Relaxed crystal structures

CdIn4P4S (R3m), relaxed in HSE06+D3:
{"group": "R3m", "cell": {"a": 4.117, "c": 50.55}, "sites": [["Cd", "3a", 0, 0, 0], ["In", "3a", 0, 0, 0.1988], ["In", "3a", 0, 0, 0.399], ["In", "3a", 0, 0, 0.5985], ["In", "3a", 0, 0, 0.7989], ["P", "3a", 0, 0, 0.0492], ["P", "3a", 0, 0, 0.2491], ["P", "3a", 0, 0, 0.4492], ["P", "3a", 0, 0, 0.8492], ["S", "3a", 0, 0, 0.6475]]}

HfP2S6 (R3), relaxed in HSE06+D3:
{"group": "R3", "cell": {"a": 6.039, "c": 18.912}, "sites": [["Hf", "3a", 0, 0, 0], ["P", "3a", "1/3", "2/3", 0.0568], ["P", "3a", "1/3", "2/3", -0.058], ["S", "9b", 0.3133, 0.3354, 0.0856], ["S", "9b", 0.025, 0.3328, -0.0868]]}

SnP2S7 (C2), relaxed in HSE06+D3:
{"group": "C2", "cell": {"a": 8.648, "b": 9.636, "c": 6.133, "beta": 98.14}, "sites": [["Sn", "2a", 0, 0, 0], ["P", "4c", 0.1943, 0.3475, 0.0846], ["S", "2a", 0, 0.4779, 0], ["S", "4c", 0.1478, 0.178, 0.2576], ["S", "4c", 0.33, 0.4742, 0.2969], ["S", "4c", 0.3071, 0.3138, -0.1768]]}

TlIn3P4S16 (P-4), relaxed in HSE06+D3:
{"group": "P-4", "cell": {"a": 7.824, "c": 9.105}, "sites": [["Tl", "1a", 0, 0, 0], ["In", "1c", 0.5, 0.5, 0], ["In", "2g", 0, 0.5, 0.4993], ["P", "4h", 0.2518, 0.7496, 0.2516], ["S", "4h", 0.2807, 0.9694, 0.135], ["S", "4h", 0.7746, 0.4686, 0.1316], ["S", "4h", 0.7753, 0.9683, 0.6309], ["S", "4h", 0.2761, 0.4707, 0.6292]]}

TlAl3P4S16 (P-4), relaxed in HSE06+D3:
{"group": "P-4", "cell": {"a": 7.698, "c": 8.833}, "sites": [["Tl", "1a", 0, 0, 0], ["Al", "1c", 0.5, 0.5, 0], ["Al", "2g", 0, 0.5, 0.4951], ["P", "4h", 0.2586, 0.7502, 0.2571], ["S", "4h", 0.281, 0.9764, 0.1419], ["S", "4h", 0.7521, 0.4713, 0.129], ["S", "4h", 0.7564, 0.9722, 0.6281], ["S", "4h", 0.2599, 0.4785, 0.6143]]}

AlPS4 (I-4), relaxed in HSE06+D3:
{"group": "I-4", "cell": {"a": 5.391, "c": 8.734}, "sites": [["Al", "2a", 0, 0, 0], ["P", "2d", 0, 0.5, 0.75], ["S", "8g", 0.28, 0.2341, 0.1265]]}

TlAl7P8S32 (I-4), relaxed in HSE06+D3:
{"group": "I-4", "cell": {"a": 10.824, "c": 17.581}, "sites": [["Tl", "2a", 0, 0, 0], ["Al", "2b", 0, 0, 0.5], ["Al", "4f", 0, 0.5, 0.0014], ["Al", "8g", 0.2534, 0.2511, 0.2516], ["P", "8g", 0.2552, 0.0064, 0.1274], ["P", "8g", 0.2487, -0.0015, 0.6261], ["S", "8g", 0.1524, 0.1319, 0.0703], ["S", "8g", 0.14, 0.1149, 0.5638], ["S", "8g", 0.1397, 0.6161, 0.0646], ["S", "8g", 0.1123, 0.3591, -0.0633], ["S", "8g", 0.395, 0.365, 0.3146], ["S", "8g", 0.1131, 0.133, 0.3134], ["S", "8g", 0.3731, 0.1115, 0.1905], ["S", "8g", 0.1369, 0.3924, 0.1894]]}

TlAl7P8S32 (P-4), relaxed in HSE06+D3:
{"group": "P-4", "cell": {"a": 7.657, "c": 17.576}, "sites": [["Tl", "1a", 0, 0, 0], ["Al", "1c", 0.5, 0.5, 0], ["Al", "1b", 0, 0, 0.5], ["Al", "1d", 0.5, 0.5, 0.5], ["Al", "2g", 0, 0.5, 0.2516], ["Al", "2g", 0, 0.5, 0.7466], ["P", "4h", 0.2585, 0.748, 0.13], ["P", "4h", 0.2498, 0.7515, 0.6236], ["S", "4h", 0.2812, 0.9758, 0.0723], ["S", "4h", 0.7535, 0.4733, 0.0649], ["S", "4h", 0.7556, 0.9727, 0.8117], ["S", "4h", 0.263, 0.4792, 0.8052], ["S", "4h", 0.2568, 0.9773, 0.5622], ["S", "4h", 0.7563, 0.4755, 0.5627], ["S", "4h", 0.7577, 0.9767, 0.3153], ["S", "4h", 0.2549, 0.4764, 0.3153]]}

TlAl7P8S32 (P-4), relaxed in HSE06+D3:
{"group": "P-4", "cell": {"a": 10.823, "c": 8.793}, "sites": [["Tl", "1a", 0, 0, 0], ["Al", "1c", 0.5, 0.5, 0], ["Al", "2g", 0, 0.5, 0.001], ["Al", "4h", 0.2523, 0.2504, 0.5019], ["P", "4h", 0.2561, 0.0039, 0.2579], ["P", "4h", 0.7482, 0.4998, 0.2493], ["S", "4h", 0.1527, 0.1293, 0.1441], ["S", "4h", 0.6399, 0.6165, 0.1249], ["S", "4h", 0.1401, 0.6158, 0.1276], ["S", "4h", 0.1136, 0.3598, -0.1278], ["S", "4h", 0.3891, 0.3687, 0.6301], ["S", "4h", 0.1073, 0.1371, 0.624], ["S", "4h", 0.3735, 0.1089, 0.3856], ["S", "4h", 0.1369, 0.3903, 0.3738]]}

TlAl7P8S32 (P2), relaxed in HSE06+D3:
{"group": "P2", "cell": {"a": 10.823, "b": 17.582, "c": 5.411, "beta": 90}, "sites": [["Tl", "1a", 0, -0.0011, 0], ["Al", "1a", 0, 0.5004, 0], ["Al", "1c", 0.5, 0.0011, 0], ["Al", "1c", 0.5, 0.4998, 0], ["Al", "2e", 0.2503, 0.2526, 0.5054], ["Al", "2e", 0.2525, 0.7477, 0.4983], ["P", "1b", 0, 0.1329, 0.5], ["P", "1b", 0, 0.6252, 0.5], ["P", "1d", 0.5, 0.1273, 0.5], ["P", "1d", 0.5, 0.6223, 0.5], ["P", "2e", 0.2507, 0.3765, 0.0028], ["P", "2e", 0.2575, 0.8702, 0.9886], ["S", "2e", 0.1267, 0.0722, 0.3067], ["S", "2e", 0.8472, 0.9272, 0.2604], ["S", "2e", 0.3676, 0.3153, 0.7835], ["S", "2e", 0.1346, 0.3155, 0.2239], ["S", "2e", 0.1064, 0.1939, 0.7413], ["S", "2e", 0.3897, 0.1893, 0.2702], ["S", "2e", 0.375, 0.8071, 0.7769], ["S", "2e", 0.1395, 0.8102, 0.2102], ["S", "2e", 0.11, 0.687, 0.7316], ["S", "2e", 0.3896, 0.6827, 0.2657], ["S", "2e", 0.116, 0.5636, 0.2799], ["S", "2e", 0.8596, 0.4373, 0.231], ["S", "2e", 0.6153, 0.065, 0.2799], ["S", "2e", 0.3596, 0.936, 0.2246], ["S", "2e", 0.6171, 0.5616, 0.2802], ["S", "2e", 0.3603, 0.438, 0.2353]]}

AlPSeS3 (P-4), relaxed in HSE06+D3:
{"group": "P-4", "cell": {"a": 7.731, "c": 8.829}, "sites": [["P", "1a", 0, 0, 0], ["P", "1c", 0.5, 0.5, 0], ["P", "2g", 0, 0.5, 0.4955], ["Al", "4h", 0.2557, 0.7453, 0.2559], ["Se", "4h", 0.2414, 1.0161, 0.1299], ["S", "4h", 0.7217, 0.5064, 0.1259], ["S", "4h", 0.7244, 1.0032, 0.626], ["S", "4h", 0.2266, 0.5071, 0.615]]}

Al2P2SeS7 (P-4), relaxed in HSE06+D3:
{"group": "P-4", "cell": {"a": 7.678, "c": 17.561}, "sites": [["P", "1a", 0, 0, 0], ["P", "1c", 0.5, 0.5, 0], ["P", "1b", 0, 0, 0.5], ["P", "1d", 0.5, 0.5, 0.5], ["P", "2g", 0, 0.5, 0.2526], ["P", "2g", 0, 0.5, 0.7454], ["Al", "4h", 0.2556, 0.7446, 0.1298], ["Al", "4h", 0.2497, 0.7504, 0.6232], ["Se", "4h", 0.242, 0.0167, 0.0659], ["S", "4h", 0.7229, 0.5074, 0.0635], ["S", "4h", 0.7247, 0.0033, 0.8095], ["S", "4h", 0.2281, 0.5089, 0.8054], ["S", "4h", 0.2262, 0.0065, 0.5609], ["S", "4h", 0.7259, 0.5061, 0.5612], ["S", "4h", 0.7267, 0.0071, 0.3151], ["S", "4h", 0.2255, 0.5052, 0.3141]]}

TlIn7P8S32 (I-4), relaxed in HSE06+D3:
{"group": "I-4", "cell": {"a": 11.052, "c": 18.182}, "sites": [["Tl", "2a", 0, 0, 0], ["In", "2b", 0, 0, 0.5], ["In", "4f", 0, 0.5, -0.0001], ["In", "8g", 0.2497, 0.2498, 0.2501], ["P", "8g", 0.2513, 0.0003, 0.1257], ["P", "8g", 0.25, 0.0004, 0.6251], ["S", "8g", 0.1561, 0.1252, 0.0674], ["S", "8g", 0.1528, 0.1226, 0.5656], ["S", "8g", 0.1529, 0.6222, 0.0657], ["S", "8g", 0.1224, 0.3471, -0.0657], ["S", "8g", 0.403, 0.372, 0.3155], ["S", "8g", 0.0965, 0.1274, 0.3154], ["S", "8g", 0.3737, 0.097, 0.1854], ["S", "8g", 0.1273, 0.4027, 0.1844]]}

TlIn7P8S32 (P2), relaxed in HSE06+D3:
{"group": "P2", "cell": {"a": 11.058, "b": 18.159, "c": 5.529, "beta": 89.99}, "sites": [["Tl", "1a", 0, 0, 0], ["In", "1a", 0, 0.5, 0], ["In", "1c", 0.5, 0.0001, 0], ["In", "1c", 0.5, 0.5, 0], ["In", "2e", 0.2502, 0.2506, 0.5006], ["In", "2e", 0.2503, 0.7494, 0.4997], ["P", "1b", 0, 0.127, 0.5], ["P", "1b", 0, 0.6249, 0.5], ["P", "1d", 0.5, 0.1254, 0.5], ["P", "1d", 0.5, 0.6245, 0.5], ["P", "2e", 0.2502, 0.3753, 0.0001], ["P", "2e", 0.2514, 0.8739, 0.998], ["S", "2e", 0.1247, 0.0678, 0.3122], ["S", "2e", 0.8441, 0.9324, 0.2507], ["S", "2e", 0.3728, 0.316, 0.8061], ["S", "2e", 0.1278, 0.3159, 0.1942], ["S", "2e", 0.0963, 0.1863, 0.7466], ["S", "2e", 0.4029, 0.1849, 0.2554], ["S", "2e", 0.3742, 0.8143, 0.805], ["S", "2e", 0.1286, 0.8147, 0.192], ["S", "2e", 0.097, 0.6844, 0.7449], ["S", "2e", 0.4029, 0.6837, 0.2547], ["S", "2e", 0.1225, 0.5655, 0.3058], ["S", "2e", 0.8471, 0.4346, 0.245], ["S", "2e", 0.6223, 0.0658, 0.3058], ["S", "2e", 0.347, 0.9342, 0.2433], ["S", "2e", 0.6227, 0.5652, 0.3061], ["S", "2e", 0.347, 0.4348, 0.2452]]}

TlIn7P8S32 (P-4), relaxed in HSE06+D3:
{"group": "P-4", "cell": {"a": 7.819, "c": 18.172}, "sites": [["Tl", "1a", 0, 0, 0], ["In", "1c", 0.5, 0.5, 0], ["In", "1b", 0, 0, 0.5], ["In", "1d", 0.5, 0.5, 0.5], ["In", "2g", 0, 0.5, 0.2504], ["In", "2g", 0, 0.5, 0.7493], ["P", "4h", 0.2519, 0.7493, 0.1261], ["P", "4h", 0.2501, 0.7501, 0.6247], ["S", "4h", 0.2812, 0.9689, 0.0675], ["S", "4h", 0.7746, 0.4692, 0.0661], ["S", "4h", 0.7751, 0.9685, 0.8151], ["S", "4h", 0.2769, 0.4705, 0.814], ["S", "4h", 0.2756, 0.9695, 0.5653], ["S", "4h", 0.7754, 0.4697, 0.5655], ["S", "4h", 0.7756, 0.9696, 0.3161], ["S", "4h", 0.2753, 0.4696, 0.316]]}
